Relaxed structures from a DFT study of interstitial N at the coincidence interface of NiAl(110) with Si-terminated 3C-SiC(111)

They can include metastable forms and reference structures, such as a clean host or a free molecule. Learned potentials proposed many of the starting structures, and made any amorphous part.

A slab (Al60C56NNi60Si56, net moment 2.7 μB), relaxed in r2SCAN with the first 48 atoms held:
233
Lattice="0 8.0993 0 -14.3177 0 0 0 0 33.24" pbc="T T F"
Si -14.271 0.016 14.029
Si -2.995 0.574 14.04
Si -0.983 2.911 14
Si -4.018 3.498 13.998
Si -13.252 5.197 14.044
Si -1.98 5.768 14.022
Si -5.034 6.35 14.031
Si -8.126 6.944 14.022
Si -6.059 1.154 14.105
Si -9.154 1.729 14.142
Si -12.248 2.318 14.051
Si -7.07 4.089 14.058
Si -10.185 4.643 14.057
Si -11.228 7.547 14.056
C -2.678 2.324 14.635
C -5.705 2.917 14.592
C -0.622 4.632 14.622
C -3.672 5.217 14.618
C -12.92 6.954 14.571
C -1.64 7.537 14.625
C -4.682 0.003 14.721
C -10.888 1.192 14.744
C -13.958 1.771 14.692
C -8.787 3.513 14.713
C -11.867 4.051 14.686
C -6.752 5.821 14.674
C -9.829 6.373 14.699
C -7.776 0.564 14.789
Al -10.721 2.905 16.445
Ni -0.546 0.825 16.458
Ni -3.714 1.017 16.47
Al -13.605 2.851 16.503
Al -2.242 3.004 16.506
Al -5.167 3.062 16.527
Ni -9.293 4.966 16.465
Al -13.447 6.874 16.506
Al -2.092 6.977 16.52
Al -7.948 3.015 16.563
Ni -12.108 4.766 16.646
Ni -0.666 4.854 16.634
Ni -3.642 5.084 16.633
Ni -6.503 5.178 16.638
Al -10.624 6.894 16.598
Al -7.863 7.052 16.592
Al -5.022 7.127 16.579
Ni -11.882 0.852 16.651
Ni -6.678 0.978 16.685
Ni -9.283 0.918 16.761
N -7.478 2.283 5.496
Si -5.117 6.319 6.448
Si -3.064 0.567 6.455
Si -6.309 1.282 6.54
Si -12.213 2.299 6.477
Si -0.987 2.868 6.489
Si -13.252 5.184 6.503
Si -2.02 5.758 6.483
Si -11.188 7.496 6.481
Si -14.285 8.077 6.485
Si -8.927 1.778 6.55
Si -4.084 3.438 6.555
Si -7.184 3.769 6.559
Si -10.19 4.584 6.584
Si -8.166 6.887 6.554
C -4.832 0.026 6.946
C -10.773 1.168 6.981
C -6.811 5.65 6.976
C -13.923 1.719 7.082
C -2.692 2.296 7.092
C -11.899 4.03 7.127
C -0.643 4.617 7.087
C -3.728 5.203 7.08
C -9.859 6.336 7.136
C -12.903 6.939 7.089
C -1.686 7.511 7.068
C -7.817 0.467 7.262
C -5.715 2.879 7.265
C -8.872 3.475 7.286
Si -4.763 8.097 8.944
Si -10.836 1.155 8.972
Si -13.933 1.723 8.986
Si -2.692 2.297 8.997
Si -11.894 4.033 9.029
Si -0.642 4.619 8.99
Si -3.719 5.199 8.987
Si -6.786 5.733 8.976
Si -9.85 6.351 9.038
Si -12.908 6.933 8.993
Si -1.67 7.511 8.974
Si -7.807 0.537 9.1
Si -5.746 2.874 9.103
Si -8.839 3.459 9.121
C -12.548 0.58 9.593
C -1.32 1.15 9.6
C -4.385 1.707 9.64
C -13.597 3.461 9.617
C -2.347 4.048 9.595
C -5.411 4.631 9.641
C -11.548 5.78 9.639
C -0.295 6.365 9.602
C -3.382 6.951 9.574
C -6.427 7.481 9.619
C -7.46 2.293 9.708
C -10.537 2.876 9.678
C -8.476 5.211 9.663
C -9.514 8.094 9.668
Si -12.565 0.58 11.511
Si -1.323 1.155 11.498
Si -4.383 1.718 11.535
Si -13.598 3.472 11.513
Si -2.342 4.056 11.49
Si -5.404 4.635 11.531
Si -8.468 5.208 11.549
Si -11.549 5.781 11.537
Si -0.291 6.366 11.507
Si -3.361 6.949 11.496
Si -6.415 7.509 11.527
Si -9.51 0.007 11.558
Si -7.451 2.303 11.594
Si -10.53 2.881 11.572
C -14.269 0.021 12.118
C -3.016 0.581 12.137
C -0.982 2.898 12.108
C -4.033 3.475 12.103
C -13.243 5.203 12.129
C -1.993 5.798 12.103
C -5.052 6.377 12.14
C -8.128 6.958 12.15
C -6.085 1.139 12.182
C -9.159 1.736 12.226
C -12.237 2.316 12.161
C -7.104 4.062 12.163
C -10.171 4.633 12.161
C -11.198 7.53 12.162
Al -2.14 0.928 18.433
Al -13.555 0.882 18.5
Al -5.041 0.973 18.535
Ni -0.726 2.916 18.514
Ni -6.505 3.006 18.52
Ni -3.637 2.977 18.472
Al -2.143 4.975 18.548
Ni -12.105 6.944 18.514
Ni -3.558 7.025 18.528
Ni -0.651 6.975 18.45
Ni -12.136 2.877 18.555
Ni -9.331 2.939 18.552
Al -13.569 4.925 18.568
Al -10.701 4.937 18.573
Al -7.903 4.996 18.581
Al -5.036 5.017 18.58
Ni -9.277 7.006 18.615
Ni -6.454 7.057 18.616
Al -10.706 0.899 18.679
Al -7.895 0.951 18.699
Ni -3.56 0.917 20.499
Ni -0.716 0.934 20.488
Al -2.153 2.94 20.545
Al -2.122 7.006 20.547
Ni -12.184 0.934 20.606
Ni -6.421 0.909 20.625
Al -13.606 2.939 20.57
Al -10.737 2.949 20.616
Al -5.011 2.95 20.569
Al -7.874 2.958 20.614
Ni -12.17 4.964 20.578
Ni -9.307 4.977 20.59
Ni -6.437 4.983 20.588
Ni -3.565 4.971 20.579
Ni -0.712 4.969 20.574
Al -13.594 6.996 20.558
Al -10.743 6.988 20.622
Al -7.868 6.996 20.647
Al -4.986 7.006 20.597
Ni -9.306 0.919 20.698
Al -13.625 0.922 22.588
Al -10.76 0.924 22.644
Al -7.849 0.923 22.649
Al -4.975 0.923 22.597
Al -2.139 0.922 22.558
Ni -12.187 2.949 22.64
Ni -9.305 2.936 22.647
Ni -6.418 2.938 22.627
Ni -3.561 2.953 22.608
Ni -0.719 2.953 22.619
Al -13.602 4.975 22.6
Al -10.741 4.974 22.615
Al -7.868 4.969 22.618
Al -4.998 4.968 22.605
Al -2.138 4.972 22.596
Ni -12.189 7.008 22.632
Ni -3.557 6.989 22.626
Ni -0.718 6.991 22.606
Ni -9.308 7.008 22.664
Ni -6.416 6.993 22.657
Ni -12.193 0.924 24.631
Ni -9.305 0.92 24.642
Ni -6.412 0.919 24.634
Ni -3.555 0.922 24.605
Ni -0.723 0.924 24.603
Al -13.611 2.947 24.646
Al -7.86 2.949 24.649
Al -4.993 2.949 24.638
Al -2.144 2.947 24.635
Ni -12.179 4.966 24.621
Ni -9.305 4.973 24.619
Ni -6.425 4.978 24.621
Ni -3.564 4.975 24.621
Ni -0.716 4.966 24.621
Al -13.61 6.994 24.64
Al -2.135 6.996 24.637
Al -10.742 2.948 24.654
Al -10.749 6.994 24.656
Al -7.864 6.995 24.663
Al -4.988 6.997 24.652
Ni -12.178 2.943 26.561
Ni -9.3 2.943 26.556
Ni -6.425 2.948 26.554
Ni -3.569 2.95 26.553
Ni -0.721 2.947 26.558
Ni -12.181 6.996 26.56
Ni -9.308 7 26.562
Ni -6.423 7 26.565
Ni -3.559 6.996 26.561
Ni -0.714 6.994 26.556
Al -13.612 0.922 26.748
Al -10.744 0.922 26.747
Al -7.862 0.923 26.745
Al -4.989 0.924 26.746
Al -2.141 0.923 26.743
Al -13.601 4.97 26.744
Al -10.737 4.97 26.742
Al -7.868 4.972 26.741
Al -5.001 4.972 26.742
Al -2.141 4.971 26.743

A slab (Al60C56NNi60Si56, net moment 0.9 μB), relaxed in r2SCAN with the first 48 atoms held:
233
Lattice="0 8.0993 0 -14.3177 0 0 0 0 33.24" pbc="T T F"
Si -14.271 0.016 14.029
Si -2.995 0.574 14.04
Si -0.983 2.911 14
Si -4.018 3.498 13.998
Si -13.252 5.197 14.044
Si -1.98 5.768 14.022
Si -5.034 6.35 14.031
Si -8.126 6.944 14.022
Si -6.059 1.154 14.105
Si -9.154 1.729 14.142
Si -12.248 2.318 14.051
Si -7.07 4.089 14.058
Si -10.185 4.643 14.057
Si -11.228 7.547 14.056
C -2.678 2.324 14.635
C -5.705 2.917 14.592
C -0.622 4.632 14.622
C -3.672 5.217 14.618
C -12.92 6.954 14.571
C -1.64 7.537 14.625
C -4.682 0.003 14.721
C -10.888 1.192 14.744
C -13.958 1.771 14.692
C -8.787 3.513 14.713
C -11.867 4.051 14.686
C -6.752 5.821 14.674
C -9.829 6.373 14.699
C -7.776 0.564 14.789
Al -10.721 2.905 16.445
Ni -0.546 0.825 16.458
Ni -3.714 1.017 16.47
Al -13.605 2.851 16.503
Al -2.242 3.004 16.506
Al -5.167 3.062 16.527
Ni -9.293 4.966 16.465
Al -13.447 6.874 16.506
Al -2.092 6.977 16.52
Al -7.948 3.015 16.563
Ni -12.108 4.766 16.646
Ni -0.666 4.854 16.634
Ni -3.642 5.084 16.633
Ni -6.503 5.178 16.638
Al -10.624 6.894 16.598
Al -7.863 7.052 16.592
Al -5.022 7.127 16.579
Ni -11.882 0.852 16.651
Ni -6.678 0.978 16.685
Ni -9.283 0.918 16.761
N -12.568 0.545 5.489
Si -14.03 0.037 6.531
Si -3.015 0.559 6.464
Si -6.105 1.138 6.501
Si -4.066 3.447 6.499
Si -7.141 4.026 6.51
Si -10.216 4.582 6.459
Si -13.268 5.143 6.542
Si -1.988 5.755 6.465
Si -5.09 6.344 6.487
Si -8.172 6.94 6.471
Si -11.409 7.643 6.542
Si -9.186 1.708 6.575
Si -12.286 2.032 6.554
Si -0.991 2.843 6.563
C -11.912 3.911 6.984
C -9.934 6.391 6.964
C -1.567 7.528 6.955
C -7.801 0.566 7.12
C -2.704 2.293 7.102
C -5.766 2.883 7.11
C -8.837 3.467 7.121
C -0.652 4.596 7.107
C -3.705 5.203 7.075
C -6.802 5.779 7.085
C -4.722 8.085 7.081
C -12.922 6.825 7.249
C -10.819 1.144 7.27
C -13.984 1.737 7.258
Si -1.633 7.513 8.947
Si -7.799 0.567 9.024
Si -2.701 2.296 9.006
Si -5.764 2.883 9.014
Si -8.828 3.461 9.024
Si -11.891 3.993 8.981
Si -0.644 4.611 9.011
Si -3.708 5.199 8.98
Si -6.783 5.781 8.991
Si -9.869 6.365 8.959
Si -4.729 8.089 8.987
Si -10.851 1.14 9.106
Si -13.954 1.721 9.092
Si -12.916 6.894 9.086
C -1.341 1.141 9.633
C -4.401 1.726 9.624
C -13.587 3.467 9.642
C -2.347 4.042 9.604
C -5.413 4.633 9.609
C -8.492 5.218 9.6
C -11.532 5.745 9.623
C -0.307 6.352 9.638
C -3.345 6.944 9.577
C -6.428 7.516 9.622
C -12.569 0.557 9.681
C -7.463 2.31 9.652
C -10.519 2.888 9.675
C -9.49 8.079 9.661
Si -1.338 1.149 11.519
Si -4.396 1.731 11.526
Si -13.588 3.478 11.528
Si -2.344 4.053 11.497
Si -5.405 4.632 11.509
Si -8.476 5.208 11.517
Si -11.533 5.765 11.533
Si -0.301 6.362 11.531
Si -3.35 6.946 11.497
Si -6.42 7.524 11.522
Si -12.573 0.57 11.556
Si -7.453 2.31 11.561
Si -10.517 2.892 11.569
Si -9.491 8.093 11.552
C -14.282 0.017 12.141
C -3.031 0.583 12.14
C -0.979 2.897 12.111
C -4.036 3.479 12.103
C -7.108 4.066 12.141
C -13.236 5.208 12.135
C -1.995 5.792 12.119
C -5.052 6.379 12.124
C -8.121 6.949 12.148
C -6.092 1.15 12.177
C -9.153 1.733 12.212
C -12.228 2.318 12.168
C -10.162 4.632 12.167
C -11.187 7.52 12.162
Al -2.14 0.928 18.433
Al -13.555 0.882 18.5
Al -5.041 0.973 18.535
Ni -0.726 2.916 18.514
Ni -6.505 3.006 18.52
Ni -3.637 2.977 18.472
Al -2.143 4.975 18.547
Ni -12.105 6.944 18.514
Ni -3.558 7.025 18.528
Ni -0.651 6.975 18.45
Ni -12.136 2.878 18.555
Ni -9.332 2.939 18.552
Al -13.569 4.925 18.568
Al -10.701 4.937 18.573
Al -7.903 4.996 18.581
Al -5.036 5.018 18.58
Ni -9.277 7.007 18.616
Ni -6.454 7.057 18.616
Al -10.706 0.899 18.679
Al -7.895 0.951 18.699
Ni -3.56 0.917 20.499
Ni -0.716 0.934 20.488
Al -2.153 2.941 20.545
Al -2.122 7.006 20.547
Ni -12.184 0.934 20.606
Ni -6.421 0.909 20.624
Al -13.606 2.939 20.57
Al -10.737 2.949 20.616
Al -5.011 2.95 20.569
Al -7.874 2.959 20.614
Ni -12.17 4.964 20.579
Ni -9.307 4.978 20.59
Ni -6.437 4.983 20.588
Ni -3.565 4.972 20.579
Ni -0.712 4.97 20.573
Al -13.594 6.997 20.558
Al -10.743 6.988 20.622
Al -7.868 6.996 20.647
Al -4.986 7.006 20.597
Ni -9.306 0.92 20.698
Al -13.625 0.923 22.588
Al -10.76 0.924 22.644
Al -7.849 0.923 22.649
Al -4.975 0.923 22.597
Al -2.139 0.922 22.558
Ni -12.187 2.949 22.64
Ni -9.305 2.936 22.647
Ni -6.418 2.938 22.627
Ni -3.561 2.953 22.608
Ni -0.719 2.953 22.619
Al -13.602 4.976 22.6
Al -10.741 4.974 22.615
Al -7.868 4.969 22.618
Al -4.998 4.968 22.605
Al -2.138 4.972 22.596
Ni -12.189 7.008 22.632
Ni -3.557 6.989 22.626
Ni -0.718 6.991 22.606
Ni -9.308 7.009 22.664
Ni -6.416 6.994 22.657
Ni -12.193 0.924 24.631
Ni -9.305 0.921 24.642
Ni -6.412 0.919 24.634
Ni -3.556 0.922 24.605
Ni -0.723 0.924 24.603
Al -13.611 2.947 24.646
Al -7.86 2.949 24.649
Al -4.993 2.949 24.638
Al -2.144 2.947 24.635
Ni -12.179 4.966 24.621
Ni -9.305 4.973 24.619
Ni -6.425 4.979 24.621
Ni -3.564 4.975 24.621
Ni -0.716 4.966 24.621
Al -13.61 6.995 24.64
Al -2.135 6.996 24.637
Al -10.742 2.949 24.654
Al -10.749 6.994 24.656
Al -7.864 6.995 24.663
Al -4.988 6.997 24.653
Ni -12.178 2.943 26.561
Ni -9.3 2.944 26.556
Ni -6.425 2.948 26.554
Ni -0.721 2.948 26.558
Ni -3.569 2.95 26.553
Ni -12.182 6.996 26.56
Ni -9.308 7 26.562
Ni -6.424 7.001 26.565
Ni -3.559 6.996 26.561
Ni -0.714 6.994 26.557
Al -13.613 0.922 26.748
Al -10.744 0.923 26.747
Al -7.862 0.924 26.745
Al -4.989 0.924 26.746
Al -2.141 0.923 26.744
Al -13.601 4.97 26.744
Al -10.737 4.97 26.742
Al -7.868 4.972 26.741
Al -5.001 4.973 26.743
Al -2.141 4.971 26.743

A slab (Al60C56NNi60Si56, net moment 1.9 μB), relaxed in r2SCAN with the first 48 atoms held:
233
Lattice="0 8.0993 0 -14.3177 0 0 0 0 33.24" pbc="T T F"
Si -14.271 0.016 14.029
Si -2.995 0.574 14.04
Si -0.983 2.911 14
Si -4.018 3.498 13.998
Si -13.252 5.197 14.044
Si -1.98 5.768 14.022
Si -5.034 6.35 14.031
Si -8.126 6.944 14.022
Si -6.059 1.154 14.105
Si -9.154 1.729 14.142
Si -12.248 2.318 14.051
Si -7.07 4.089 14.058
Si -10.185 4.643 14.057
Si -11.228 7.547 14.056
C -2.678 2.324 14.635
C -5.705 2.917 14.592
C -0.622 4.632 14.622
C -3.672 5.217 14.618
C -12.92 6.954 14.571
C -1.64 7.537 14.625
C -4.682 0.003 14.721
C -10.888 1.192 14.744
C -13.958 1.771 14.692
C -8.787 3.513 14.713
C -11.867 4.051 14.686
C -6.752 5.821 14.674
C -9.829 6.373 14.699
C -7.776 0.564 14.789
Al -10.721 2.905 16.445
Ni -0.546 0.825 16.458
Ni -3.714 1.017 16.47
Al -13.605 2.851 16.503
Al -2.242 3.004 16.506
Al -5.167 3.062 16.527
Ni -9.293 4.966 16.465
Al -13.447 6.874 16.506
Al -2.092 6.977 16.52
Al -7.948 3.015 16.563
Ni -12.108 4.766 16.646
Ni -0.666 4.854 16.634
Ni -3.642 5.084 16.633
Ni -6.503 5.178 16.638
Al -10.624 6.894 16.598
Al -7.863 7.052 16.592
Al -5.022 7.127 16.579
Ni -11.882 0.852 16.651
Ni -6.678 0.978 16.685
Ni -9.283 0.918 16.761
Si -3.042 0.544 6.503
Si -6.115 1.131 6.515
Si -9.178 1.706 6.527
Si -12.237 2.282 6.518
Si -0.994 2.859 6.505
Si -4.072 3.437 6.508
Si -7.138 4.016 6.524
Si -10.189 4.599 6.529
Si -13.256 5.172 6.512
Si -2.015 5.748 6.5
Si -5.09 6.333 6.505
Si -8.151 6.918 6.52
Si -11.214 7.49 6.52
Si -14.284 8.065 6.506
C -7.808 0.56 7.126
C -10.874 1.133 7.127
C -13.941 1.711 7.104
C -2.697 2.289 7.098
C -5.767 2.871 7.121
C -8.83 3.446 7.137
C -11.889 4.025 7.122
C -0.642 4.603 7.099
C -3.718 5.184 7.096
C -6.787 5.763 7.113
C -9.846 6.344 7.125
C -12.914 6.918 7.111
C -1.67 7.493 7.096
C -4.743 8.077 7.102
Si -7.803 0.567 9.029
Si -10.869 1.142 9.029
Si -13.94 1.717 9.008
Si -2.695 2.296 9.002
Si -5.763 2.876 9.025
Si -8.825 3.453 9.039
Si -11.887 4.032 9.026
Si -0.64 4.612 9.002
Si -3.713 5.192 9.001
Si -6.781 5.771 9.016
Si -9.844 6.352 9.028
Si -12.912 6.925 9.015
Si -1.666 7.501 9.001
Si -4.737 8.083 9.007
C -12.57 0.569 9.635
C -1.327 1.146 9.613
C -4.396 1.723 9.629
C -13.591 3.458 9.622
C -2.342 4.042 9.605
C -5.413 4.623 9.626
C -8.479 5.201 9.643
C -11.542 5.778 9.64
C -0.294 6.355 9.62
C -3.368 6.934 9.616
C -6.436 7.513 9.634
C -7.46 2.304 9.662
C -10.523 2.88 9.66
C -9.501 8.096 9.651
Si -9.499 0.006 11.548
Si -12.574 0.575 11.53
Si -1.327 1.154 11.507
Si -4.392 1.73 11.529
Si -13.593 3.47 11.516
Si -2.34 4.053 11.497
Si -5.406 4.628 11.521
Si -8.472 5.2 11.537
Si -11.544 5.78 11.538
Si -0.29 6.361 11.52
Si -3.358 6.941 11.515
Si -6.425 7.523 11.53
Si -7.451 2.308 11.568
Si -10.519 2.886 11.562
C -14.276 0.018 12.13
C -3.024 0.584 12.138
C -0.979 2.897 12.112
C -4.033 3.478 12.107
C -13.238 5.202 12.133
C -1.99 5.793 12.117
C -5.059 6.376 12.136
C -8.129 6.953 12.148
C -6.089 1.149 12.181
C -9.153 1.736 12.216
C -12.23 2.316 12.159
C -7.105 4.06 12.155
C -10.17 4.632 12.163
C -11.192 7.531 12.161
Al -2.135 0.927 18.43
Ni -0.644 6.974 18.45
Al -13.548 0.88 18.502
Al -5.046 0.972 18.532
Ni -0.719 2.914 18.511
Ni -6.511 3.006 18.517
Ni -3.637 2.976 18.471
Al -2.138 4.974 18.544
Ni -12.101 6.943 18.519
Ni -3.557 7.025 18.524
Ni -12.133 2.877 18.553
Ni -9.335 2.939 18.55
Al -13.563 4.925 18.57
Al -10.703 4.939 18.578
Al -7.91 4.996 18.582
Al -5.041 5.017 18.577
Ni -9.284 7.005 18.622
Ni -6.464 7.057 18.616
Al -10.707 0.895 18.683
Al -7.902 0.949 18.7
Ni -3.56 0.919 20.487
Ni -0.703 0.93 20.486
Al -2.146 2.939 20.532
Al -2.119 7.005 20.531
Ni -12.173 0.941 20.622
Ni -6.436 0.905 20.623
Al -13.603 2.937 20.565
Al -10.737 2.947 20.617
Al -5.02 2.949 20.556
Al -7.877 2.957 20.608
Ni -12.163 4.956 20.595
Ni -9.315 4.968 20.604
Ni -6.451 4.985 20.585
Ni -3.564 4.968 20.564
Ni -0.699 4.971 20.57
Al -13.576 6.996 20.57
Al -10.744 6.986 20.645
Al -4.988 7.005 20.58
Ni -9.318 0.923 20.712
Al -7.888 6.995 20.66
Al -2.136 0.921 22.538
Al -13.615 0.92 22.599
Al -4.976 0.921 22.576
Ni -12.187 2.948 22.628
Ni -9.304 2.935 22.637
Ni -6.427 2.936 22.613
Ni -3.56 2.951 22.576
Ni -0.711 2.952 22.606
Al -13.593 4.976 22.61
Al -10.741 4.975 22.649
Al -7.878 4.968 22.628
Al -4.999 4.966 22.583
Al -2.136 4.971 22.575
Ni -6.409 6.992 22.632
Ni -3.557 6.987 22.596
Ni -0.722 6.991 22.583
Al -10.759 0.92 22.679
Al -7.86 0.919 22.658
Ni -12.168 7.005 22.686
Ni -9.331 7.008 22.718
Ni -6.398 0.931 24.615
Ni -3.556 0.92 24.578
Ni -0.737 0.936 24.588
Al -10.742 2.946 24.642
Al -4.98 2.947 24.596
Al -2.157 2.945 24.595
Ni -0.729 4.949 24.604
Ni -6.411 4.96 24.602
Ni -3.564 4.973 24.593
Al -13.658 6.993 24.604
Al -7.815 6.992 24.623
Al -4.979 6.995 24.619
Al -2.146 6.994 24.604
Ni -12.184 0.926 24.679
Ni -9.31 0.925 24.69
Al -13.611 2.943 24.654
Al -7.858 2.946 24.657
Ni -12.172 4.958 24.671
Ni -9.311 4.962 24.667
Al -10.747 6.992 24.791
Ni -6.343 2.946 26.534
Ni -3.57 2.947 26.527
Ni -0.801 2.944 26.539
Ni -3.563 6.994 26.538
Ni -12.141 2.939 26.586
Ni -9.335 2.941 26.581
Ni -6.375 6.999 26.56
Ni -0.769 6.992 26.55
Al -4.961 0.918 26.735
Al -2.172 0.916 26.733
Al -13.697 4.892 26.75
Al -7.769 4.895 26.748
Al -4.971 4.974 26.732
Al -2.172 4.973 26.735
Ni -12.554 6.993 26.652
Ni -8.921 6.998 26.664
Al -10.743 0.85 26.786
Al -13.706 0.992 26.753
Al -7.765 0.996 26.752
Al -10.735 5.031 26.78
N -10.738 6.989 27.032

A slab (Al60C56NNi60Si56, net moment 10.5 μB), relaxed in r2SCAN with the first 48 atoms held:
233
Lattice="0 8.0993 0 -14.3177 0 0 0 0 33.24" pbc="T T F"
Si -14.271 0.016 14.029
Si -2.995 0.574 14.04
Si -0.983 2.911 14
Si -4.018 3.498 13.998
Si -13.252 5.197 14.044
Si -1.98 5.768 14.022
Si -5.034 6.35 14.031
Si -8.126 6.944 14.022
Si -6.059 1.154 14.105
Si -9.154 1.729 14.142
Si -12.248 2.318 14.051
Si -7.07 4.089 14.058
Si -10.185 4.643 14.057
Si -11.228 7.547 14.056
C -2.678 2.324 14.635
C -5.705 2.917 14.592
C -0.622 4.632 14.622
C -3.672 5.217 14.618
C -12.92 6.954 14.571
C -1.64 7.537 14.625
C -4.682 0.003 14.721
C -10.888 1.192 14.744
C -13.958 1.771 14.692
C -8.787 3.513 14.713
C -11.867 4.051 14.686
C -6.752 5.821 14.674
C -9.829 6.373 14.699
C -7.776 0.564 14.789
Al -10.721 2.905 16.445
Ni -0.546 0.825 16.458
Ni -3.714 1.017 16.47
Al -13.605 2.851 16.503
Al -2.242 3.004 16.506
Al -5.167 3.062 16.527
Ni -9.293 4.966 16.465
Al -13.447 6.874 16.506
Al -2.092 6.977 16.52
Al -7.948 3.015 16.563
Ni -12.108 4.766 16.646
Ni -0.666 4.854 16.634
Ni -3.642 5.084 16.633
Ni -6.503 5.178 16.638
Al -10.624 6.894 16.598
Al -7.863 7.052 16.592
Al -5.022 7.127 16.579
Ni -11.882 0.852 16.651
Ni -6.678 0.978 16.685
Ni -9.283 0.918 16.761
N -7.477 2.283 5.495
Si -5.116 6.321 6.441
Si -3.064 0.565 6.454
Si -6.308 1.281 6.538
Si -8.927 1.777 6.549
Si -12.214 2.298 6.476
Si -0.985 2.867 6.491
Si -13.254 5.185 6.501
Si -2.019 5.761 6.485
Si -8.169 6.884 6.547
Si -11.195 7.499 6.479
Si -14.285 8.076 6.485
Si -4.075 3.441 6.553
Si -7.184 3.77 6.556
Si -10.196 4.587 6.583
C -4.832 0.026 6.949
C -10.772 1.169 6.983
C -6.811 5.65 6.976
C -13.922 1.717 7.085
C -2.69 2.293 7.094
C -11.903 4.028 7.128
C -0.645 4.615 7.089
C -3.727 5.206 7.081
C -9.864 6.338 7.133
C -12.906 6.937 7.093
C -1.685 7.512 7.071
C -7.817 0.466 7.259
C -5.711 2.881 7.258
C -8.874 3.477 7.28
Si -4.764 8.097 8.943
Si -10.835 1.155 8.973
Si -13.932 1.722 8.989
Si -2.692 2.296 8.999
Si -11.895 4.032 9.031
Si -0.643 4.618 8.993
Si -3.719 5.2 8.989
Si -6.786 5.733 8.973
Si -9.851 6.352 9.037
Si -12.909 6.931 8.996
Si -1.67 7.511 8.978
Si -7.807 0.536 9.097
Si -5.745 2.875 9.098
Si -8.839 3.46 9.117
C -12.547 0.58 9.594
C -1.319 1.149 9.601
C -4.386 1.707 9.639
C -13.598 3.46 9.618
C -2.347 4.047 9.595
C -5.411 4.631 9.639
C -11.548 5.779 9.639
C -0.296 6.364 9.604
C -3.382 6.951 9.574
C -6.427 7.48 9.618
C -7.46 2.293 9.703
C -10.536 2.876 9.678
C -8.477 5.211 9.661
C -9.514 8.093 9.667
Si -12.565 0.58 11.512
Si -1.322 1.155 11.5
Si -4.384 1.718 11.534
Si -13.598 3.472 11.514
Si -2.342 4.056 11.491
Si -5.404 4.635 11.53
Si -8.468 5.208 11.548
Si -11.548 5.78 11.538
Si -0.291 6.365 11.509
Si -3.362 6.949 11.496
Si -6.415 7.509 11.526
Si -9.51 0.007 11.557
Si -7.451 2.304 11.591
Si -10.529 2.881 11.572
C -14.269 0.021 12.118
C -3.016 0.581 12.137
C -0.982 2.898 12.108
C -4.033 3.475 12.102
C -13.243 5.203 12.129
C -1.993 5.798 12.103
C -5.052 6.377 12.139
C -8.128 6.958 12.149
C -6.085 1.139 12.181
C -9.158 1.736 12.225
C -12.237 2.316 12.16
C -7.104 4.062 12.162
C -10.171 4.632 12.161
C -11.198 7.53 12.161
Al -2.14 0.927 18.433
Ni -0.65 6.975 18.449
Al -13.555 0.882 18.5
Al -5.041 0.973 18.535
Ni -0.726 2.916 18.513
Ni -6.505 3.006 18.519
Ni -3.637 2.977 18.471
Al -2.143 4.975 18.547
Ni -12.104 6.944 18.514
Ni -3.557 7.025 18.528
Ni -12.136 2.877 18.554
Ni -9.331 2.938 18.552
Al -13.569 4.924 18.567
Al -10.701 4.937 18.573
Al -7.903 4.995 18.581
Al -5.036 5.017 18.58
Ni -9.277 7.006 18.614
Ni -6.454 7.057 18.615
Al -10.706 0.899 18.679
Al -7.895 0.951 18.699
Ni -3.56 0.916 20.499
Ni -0.715 0.934 20.487
Al -2.153 2.94 20.544
Al -2.122 7.005 20.546
Ni -12.183 0.934 20.606
Ni -6.421 0.908 20.624
Al -13.606 2.938 20.569
Al -10.736 2.948 20.615
Al -5.011 2.949 20.568
Al -7.873 2.958 20.613
Ni -12.17 4.963 20.578
Ni -9.307 4.977 20.59
Ni -6.436 4.982 20.588
Ni -3.564 4.971 20.579
Ni -0.712 4.969 20.573
Al -13.594 6.996 20.558
Al -10.743 6.987 20.621
Al -7.868 6.995 20.646
Al -4.986 7.005 20.596
Ni -9.306 0.919 20.697
Al -13.625 0.921 22.587
Al -10.759 0.923 22.643
Al -7.849 0.922 22.648
Al -4.974 0.922 22.596
Al -2.138 0.921 22.557
Ni -12.186 2.948 22.638
Ni -9.305 2.935 22.646
Ni -6.418 2.937 22.626
Ni -3.56 2.952 22.607
Ni -0.718 2.952 22.618
Al -13.601 4.974 22.599
Al -10.741 4.973 22.614
Al -7.868 4.968 22.617
Al -4.998 4.967 22.604
Al -2.138 4.971 22.595
Ni -12.189 7.007 22.631
Ni -3.557 6.988 22.625
Ni -0.717 6.99 22.605
Ni -9.308 7.008 22.663
Ni -6.415 6.993 22.655
Ni -12.192 0.923 24.63
Ni -9.305 0.919 24.64
Ni -6.411 0.918 24.633
Ni -3.555 0.921 24.604
Ni -0.723 0.923 24.602
Al -13.61 2.945 24.645
Al -7.86 2.948 24.648
Al -4.993 2.948 24.637
Al -2.143 2.946 24.634
Ni -12.179 4.965 24.62
Ni -9.304 4.972 24.618
Ni -6.425 4.977 24.62
Ni -3.563 4.974 24.619
Ni -0.715 4.964 24.62
Al -13.609 6.993 24.639
Al -2.135 6.995 24.636
Al -10.741 2.947 24.653
Al -10.748 6.993 24.654
Al -7.863 6.994 24.661
Al -4.987 6.996 24.651
Ni -12.178 2.942 26.559
Ni -9.299 2.942 26.554
Ni -6.424 2.947 26.553
Ni -3.568 2.949 26.551
Ni -0.72 2.946 26.556
Ni -12.181 6.995 26.559
Ni -9.308 6.999 26.561
Ni -6.423 6.999 26.564
Ni -3.558 6.995 26.559
Ni -0.713 6.993 26.555
Al -13.612 0.921 26.747
Al -10.743 0.921 26.746
Al -7.861 0.922 26.744
Al -4.988 0.923 26.744
Al -2.14 0.922 26.742
Al -13.6 4.969 26.743
Al -10.736 4.969 26.741
Al -7.867 4.971 26.739
Al -5 4.971 26.741
Al -2.141 4.97 26.742
